Relaxed structures from a DFT study of atomic O adsorbed on α-cristobalite SiO2(101) with 4.9 Si-CH3 per nm²

They can include metastable forms and reference structures, such as a clean host or a free molecule. Learned potentials proposed many of the starting structures, and made any amorphous part.

A slab (C8H32O57Si32), relaxed in r2SCAN+rVV10 with the first 40 atoms held:
129
Lattice="12.8567 0 0 -2.0524 12.6918 0 0 0 26" pbc="T T F"
H 7.08 2.814 5
H 3.353 5.987 5
H -0.375 9.16 5
H 8.755 12.333 5
H 1.73 0.184 5.474
H 10.859 3.357 5.474
H 7.132 6.53 5.474
H 3.405 9.703 5.474
O 5.86 1.102 6.332
O 2.133 4.275 6.332
O 11.262 7.448 6.332
O 7.535 10.621 6.332
Si 6.589 2.542 6.355
Si 2.862 5.715 6.355
Si -0.866 8.888 6.355
Si 8.264 12.061 6.355
Si 2.254 0.294 6.843
O 9.267 0.518 6.773
Si 11.383 3.467 6.843
O 5.539 3.691 6.773
Si 7.656 6.64 6.843
O 1.812 6.864 6.773
Si 3.929 9.813 6.843
O 10.941 10.037 6.773
O 0 2.816 6.898
O 9.129 5.989 6.898
O 5.402 9.162 6.898
O 1.675 12.335 6.898
Si 5.232 0.017 7.345
O 2.383 1.84 7.29
Si 1.505 3.19 7.345
O 11.512 5.013 7.29
Si 10.634 6.363 7.345
O 7.785 8.186 7.29
Si 6.907 9.536 7.345
O 4.058 11.358 7.29
O 7.806 2.577 7.414
O 4.078 5.75 7.414
O 0.351 8.923 7.414
O 9.48 12.096 7.414
Si 9.104 1.72 7.842
Si 5.374 4.892 7.843
Si 1.648 8.065 7.844
Si 10.777 11.239 7.839
O 10.409 2.673 7.865
O 6.68 5.845 7.865
O 2.953 9.018 7.865
O -0.774 12.191 7.867
O 5.264 0.633 8.843
O 1.564 3.83 8.824
O 10.676 6.977 8.843
O 6.946 10.145 8.845
O 8.909 1.12 9.325
O 5.159 4.293 9.324
O 1.432 7.473 9.327
O 10.558 10.644 9.321
Si 4.736 0.36 10.344
O 0.288 2.112 10.301
Si 1.021 3.554 10.314
Si 10.137 6.707 10.34
Si 6.411 9.877 10.343
O 9.366 5.29 10.356
O 5.655 8.452 10.377
O 1.948 11.615 10.369
O -0.032 4.705 10.713
Si 9.544 1.289 10.8
O 3.691 1.511 10.782
O 7.266 3.762 10.83
Si 5.8 4.437 10.798
O 3.535 6.937 10.836
Si 2.067 7.61 10.805
O 9.114 7.882 10.764
O -0.184 10.117 10.82
Si -1.648 10.792 10.789
O 5.383 11.048 10.765
O 11.014 0.618 10.859
O 9.688 2.839 11.227
O 5.947 5.989 11.236
O -1.496 12.346 11.222
Si 12.525 1.005 11.286
Si 8.754 4.164 11.35
O 2.217 9.159 11.255
O 5.957 0.4 11.409
O 2.233 3.596 11.378
O 11.341 6.721 11.423
Si 5.025 7.323 11.358
O 7.624 9.914 11.417
Si 1.304 10.5 11.355
O 8.576 0.526 11.841
O 4.838 3.673 11.845
Si -0.197 5.863 11.842
O 1.095 6.848 11.843
O 10.24 10.053 11.844
Si 3.52 2.724 11.855
Si 8.945 9.073 11.856
Si 5.221 12.247 11.85
O 12.584 1.624 12.788
C 8.68 4.738 13.1
C 4.949 7.894 13.111
C 1.21 11.096 13.098
H 7.872 5.464 13.216
H 4.118 8.591 13.232
H 0.471 11.896 13.173
H 9.607 5.209 13.428
H 5.86 8.402 13.43
H 11.747 4.325 13.517
C -0.368 5.125 13.518
H 2.161 11.489 13.459
H 2.309 1.577 13.644
C 3.253 2.119 13.571
C 8.781 8.439 13.576
C 5.056 11.611 13.571
H 7.971 7.718 13.68
H 4.267 10.866 13.665
H 10.974 0.791 13.813
H 8.471 3.895 13.764
H 0.586 4.682 13.813
H 4.777 7.047 13.778
H 0.901 10.285 13.76
C 12.057 0.92 13.906
H 4.064 1.463 13.891
H 9.709 7.947 13.876
H 5.994 11.144 13.88
H 10.469 12.625 14.005
H 3.209 2.964 14.262
H -0.647 5.868 14.268
H 8.598 9.261 14.271
H 4.843 12.428 14.265
H 12.27 1.504 14.802

A slab (C8H32O57Si32), relaxed in r2SCAN+rVV10 with the first 40 atoms held:
129
Lattice="12.8567 0 0 -2.0524 12.6918 0 0 0 26" pbc="T T F"
H 7.08 2.814 5
H 3.353 5.987 5
H -0.375 9.16 5
H 8.755 12.333 5
H 1.73 0.184 5.474
H 10.859 3.357 5.474
H 7.132 6.53 5.474
H 3.405 9.703 5.474
O 5.86 1.102 6.332
O 2.133 4.275 6.332
O 11.262 7.448 6.332
O 7.535 10.621 6.332
Si 6.589 2.542 6.355
Si 2.862 5.715 6.355
Si -0.866 8.888 6.355
Si 8.264 12.061 6.355
Si 2.254 0.294 6.843
O 9.267 0.518 6.773
Si 11.383 3.467 6.843
O 5.539 3.691 6.773
Si 7.656 6.64 6.843
O 1.812 6.864 6.773
Si 3.929 9.813 6.843
O 10.941 10.037 6.773
O 0 2.816 6.898
O 9.129 5.989 6.898
O 5.402 9.162 6.898
O 1.675 12.335 6.898
Si 5.232 0.017 7.345
O 2.383 1.84 7.29
Si 1.505 3.19 7.345
O 11.512 5.013 7.29
Si 10.634 6.363 7.345
O 7.785 8.186 7.29
Si 6.907 9.536 7.345
O 4.058 11.358 7.29
O 7.806 2.577 7.414
O 4.078 5.75 7.414
O 0.351 8.923 7.414
O 9.48 12.096 7.414
Si 9.104 1.72 7.841
Si 5.375 4.892 7.843
Si 1.648 8.066 7.843
Si 10.777 11.237 7.837
O 10.409 2.672 7.865
O 6.68 5.846 7.865
O 2.954 9.018 7.864
O -0.776 12.192 7.866
O 5.27 0.636 8.84
O 1.556 3.813 8.836
O 10.677 6.978 8.842
O 6.948 10.151 8.842
O 8.899 1.127 9.325
O 5.166 4.296 9.325
O 1.437 7.475 9.327
O 10.56 10.622 9.311
Si 4.733 0.376 10.34
Si 1.016 3.571 10.334
Si 10.145 6.733 10.345
Si 6.417 9.897 10.345
O 0.23 2.16 10.369
O 9.373 5.318 10.392
O 5.668 8.47 10.39
O 1.924 11.643 10.368
O -0.006 4.75 10.735
O 11.004 0.61 10.843
Si 9.539 1.294 10.796
O 3.701 1.544 10.759
O 7.275 3.773 10.835
Si 5.809 4.449 10.798
O 3.549 6.952 10.827
Si 2.087 7.636 10.796
O 9.136 7.925 10.757
O -0.179 10.108 10.817
Si -1.635 10.797 10.769
O 5.388 11.069 10.759
O 9.701 2.848 11.218
O 5.962 6.003 11.226
O 2.244 9.189 11.223
O -1.474 12.361 11.155
Si 12.508 0.991 11.32
O 5.948 0.409 11.411
O 2.223 3.589 11.409
Si 8.761 4.17 11.362
O 11.357 6.767 11.418
Si 5.037 7.333 11.36
O 7.633 9.944 11.415
Si 1.306 10.512 11.353
O 8.564 0.55 11.843
O 4.837 3.701 11.845
Si -0.179 5.92 11.85
Si 3.534 2.731 11.859
O 1.115 6.898 11.853
Si 8.955 9.107 11.856
O 10.243 10.106 11.855
Si 5.217 12.261 11.852
C 12.532 1.442 13.143
C 8.686 4.717 13.122
C 4.951 7.886 13.118
C 1.209 11.079 13.103
H 4.151 8.62 13.233
H 0.415 11.82 13.221
H 0.353 2.283 13.319
H 7.847 5.403 13.259
H 9.593 5.23 13.443
H 2.138 11.534 13.449
H 11.535 1.784 13.458
C -0.361 5.226 13.545
H 5.877 8.346 13.464
C 3.328 2.091 13.57
H 11.739 4.441 13.584
C 8.794 8.457 13.57
C 5.05 11.618 13.568
H 10.667 12.227 13.604
H 2.478 1.414 13.67
H 8.012 7.703 13.653
H 4.244 10.891 13.662
H 8.527 3.86 13.78
H 4.725 7.039 13.769
H 0.98 10.236 13.76
H 4.227 1.551 13.874
H 0.589 4.793 13.868
H 9.736 7.997 13.877
H 5.979 11.129 13.869
O 0.128 0.375 13.993
H 3.187 2.918 14.269
H -0.635 6.001 14.263
H 8.57 9.262 14.273
H 4.859 12.433 14.269

A slab (C8H32O57Si32, net moment 2 μB), relaxed in r2SCAN+rVV10 with the first 40 atoms held:
129
Lattice="12.8567 0 0 -2.0524 12.6918 0 0 0 26" pbc="T T F"
H 7.08 2.814 5
H 3.353 5.987 5
H -0.375 9.16 5
H 8.755 12.333 5
H 1.73 0.184 5.474
H 10.859 3.357 5.474
H 7.132 6.53 5.474
H 3.405 9.703 5.474
O 5.86 1.102 6.332
O 2.133 4.275 6.332
O 11.262 7.448 6.332
O 7.535 10.621 6.332
Si 6.589 2.542 6.355
Si 2.862 5.715 6.355
Si -0.866 8.888 6.355
Si 8.264 12.061 6.355
Si 2.254 0.294 6.843
O 9.267 0.518 6.773
Si 11.383 3.467 6.843
O 5.539 3.691 6.773
Si 7.656 6.64 6.843
O 1.812 6.864 6.773
Si 3.929 9.813 6.843
O 10.941 10.037 6.773
O 0 2.816 6.898
O 9.129 5.989 6.898
O 5.402 9.162 6.898
O 1.675 12.335 6.898
Si 5.232 0.017 7.345
O 2.383 1.84 7.29
Si 1.505 3.19 7.345
O 11.512 5.013 7.29
Si 10.634 6.363 7.345
O 7.785 8.186 7.29
Si 6.907 9.536 7.345
O 4.058 11.358 7.29
O 7.806 2.577 7.414
O 4.078 5.75 7.414
O 0.351 8.923 7.414
O 9.48 12.096 7.414
Si 9.102 1.719 7.842
Si 5.375 4.892 7.842
Si 1.649 8.066 7.841
Si 10.777 11.239 7.842
O 10.408 2.672 7.866
O 6.681 5.845 7.865
O 2.954 9.019 7.865
O -0.773 12.19 7.865
O 5.276 0.634 8.84
O 1.555 3.818 8.836
O 10.68 6.976 8.842
O 6.951 10.155 8.84
O 8.884 1.122 9.324
O 5.164 4.293 9.323
O 1.439 7.467 9.322
O 10.565 10.642 9.324
Si 4.769 0.354 10.346
O 0.316 2.08 10.336
Si 1.037 3.522 10.335
Si 10.159 6.687 10.34
Si 6.432 9.864 10.339
O 9.418 5.254 10.36
O 5.693 8.431 10.355
O 1.982 11.61 10.38
O 11.038 0.612 10.767
Si 9.563 1.259 10.782
O 3.726 1.501 10.789
O 7.288 3.757 10.806
Si 5.823 4.434 10.789
O -0.013 4.662 10.787
O 3.564 6.933 10.81
Si 2.096 7.606 10.79
O 9.117 7.839 10.776
O -0.161 10.113 10.801
Si -1.631 10.781 10.79
O 5.391 11.011 10.79
O 9.691 2.803 11.245
O 5.974 5.982 11.235
O 2.242 9.153 11.242
O -1.486 12.325 11.246
Si 12.516 0.98 11.335
Si 8.773 4.14 11.346
Si 5.051 7.316 11.344
Si 1.323 10.49 11.35
O 6.005 0.404 11.393
O 2.255 3.564 11.401
O 11.377 6.724 11.407
O 7.658 9.898 11.4
O 8.628 0.466 11.84
O 4.867 3.674 11.843
O 1.137 6.839 11.835
O 10.271 10.005 11.838
Si 3.562 2.711 11.861
Si -0.168 5.874 11.859
Si 8.965 9.041 11.857
Si 5.242 12.223 11.861
C 12.461 1.612 13.071
C 8.682 4.722 13.094
C 4.967 7.902 13.091
C 1.213 11.064 13.099
H 11.531 2.159 13.238
H 7.866 5.438 13.2
H 4.139 8.605 13.203
H 0.404 11.792 13.192
H 0.431 2.293 13.28
O 8.402 11.809 13.272
H 9.6 5.21 13.423
H 5.879 8.407 13.411
H 2.13 11.538 13.449
C 3.368 2.092 13.583
C -0.347 5.266 13.587
C 8.786 8.414 13.578
C 5.034 11.616 13.585
H 2.537 1.394 13.681
H 11.722 4.52 13.687
H 7.98 7.686 13.672
H 4.216 10.902 13.674
H 12.498 0.789 13.785
H 8.482 3.882 13.762
H 4.786 7.061 13.765
H 0.987 10.225 13.761
H 4.279 1.577 13.895
H 0.59 4.811 13.915
H 9.714 7.927 13.888
H 5.952 11.125 13.914
H 3.2 2.921 14.274
H -0.569 6.095 14.263
H 8.588 9.236 14.269
H 4.838 12.449 14.265

A slab (C8H32O57Si32, net moment 2 μB), relaxed in r2SCAN+rVV10 with the first 40 atoms held:
129
Lattice="12.8567 0 0 -2.0524 12.6918 0 0 0 26" pbc="T T F"
H 7.08 2.814 5
H 3.353 5.987 5
H -0.375 9.16 5
H 8.755 12.333 5
H 1.73 0.184 5.474
H 10.859 3.357 5.474
H 7.132 6.53 5.474
H 3.405 9.703 5.474
O 5.86 1.102 6.332
O 2.133 4.275 6.332
O 11.262 7.448 6.332
O 7.535 10.621 6.332
Si 6.589 2.542 6.355
Si 2.862 5.715 6.355
Si -0.866 8.888 6.355
Si 8.264 12.061 6.355
Si 2.254 0.294 6.843
O 9.267 0.518 6.773
Si 11.383 3.467 6.843
O 5.539 3.691 6.773
Si 7.656 6.64 6.843
O 1.812 6.864 6.773
Si 3.929 9.813 6.843
O 10.941 10.037 6.773
O 0 2.816 6.898
O 9.129 5.989 6.898
O 5.402 9.162 6.898
O 1.675 12.335 6.898
Si 5.232 0.017 7.345
O 2.383 1.84 7.29
Si 1.505 3.19 7.345
O 11.512 5.013 7.29
Si 10.634 6.363 7.345
O 7.785 8.186 7.29
Si 6.907 9.536 7.345
O 4.058 11.358 7.29
O 7.806 2.577 7.414
O 4.078 5.75 7.414
O 0.351 8.923 7.414
O 9.48 12.096 7.414
Si 9.103 1.719 7.841
Si 5.376 4.893 7.841
Si 1.649 8.066 7.841
Si 10.777 11.239 7.84
O 10.408 2.672 7.865
O 6.68 5.846 7.865
O 2.954 9.018 7.865
O -0.774 12.19 7.865
O 5.274 0.63 8.843
O 1.55 3.806 8.841
O 10.679 6.976 8.842
O 6.952 10.156 8.841
O 8.891 1.116 9.32
O 5.165 4.29 9.32
O 1.438 7.473 9.325
O 10.559 10.637 9.318
Si 4.757 0.343 10.344
Si 1.026 3.516 10.34
Si 10.157 6.69 10.342
O 5.698 8.428 10.346
Si 6.433 9.866 10.341
O 0.286 2.083 10.351
O 9.411 5.259 10.358
O 1.969 11.599 10.365
O 11.017 0.579 10.802
Si 9.552 1.255 10.785
O 3.712 1.491 10.786
O 7.289 3.751 10.807
Si 5.823 4.425 10.786
O -0.019 4.664 10.782
O 3.563 6.935 10.803
Si 2.093 7.604 10.793
O 9.118 7.844 10.78
O -0.167 10.099 10.786
Si -1.633 10.776 10.781
O 5.387 11.009 10.791
O 9.701 2.804 11.23
O 5.972 5.975 11.232
O -1.48 12.323 11.227
Si 12.504 0.964 11.336
Si 8.776 4.136 11.341
Si 5.054 7.311 11.327
O 2.237 9.15 11.258
Si 1.312 10.484 11.342
O 5.976 0.381 11.408
O 2.243 3.549 11.408
O 11.373 6.721 11.41
O 7.65 9.897 11.409
O 8.593 0.492 11.834
O 4.861 3.666 11.834
O 1.136 6.83 11.832
O 10.268 10.015 11.834
Si 3.556 2.702 11.859
Si -0.171 5.871 11.859
Si 8.964 9.051 11.857
Si 5.234 12.223 11.864
C 12.413 1.546 13.085
C 8.685 4.714 13.091
C 4.957 7.912 13.069
H 4.244 8.743 13.094
C 1.174 11.075 13.083
H 0.435 11.877 13.139
H 11.591 2.257 13.191
H 7.86 5.42 13.201
H 0.47 2.042 13.413
H 9.598 5.214 13.418
H 5.902 8.282 13.466
H 2.113 11.451 13.49
C 3.388 2.092 13.588
C -0.34 5.255 13.585
C 8.797 8.43 13.583
C 5.065 11.621 13.594
H 2.563 1.39 13.709
H 11.706 4.535 13.697
H 4.587 7.12 13.723
H 8.006 7.688 13.686
H 0.821 10.259 13.722
H 4.237 10.927 13.732
H 12.219 0.706 13.755
H 8.498 3.871 13.76
H 4.307 1.583 13.887
H 0.588 4.766 13.89
H 9.735 7.963 13.893
H 5.983 11.108 13.893
H 3.23 2.927 14.274
H -0.52 6.085 14.272
H 8.59 9.252 14.271
H 4.919 12.463 14.274
O 2.647 8.875 14.53
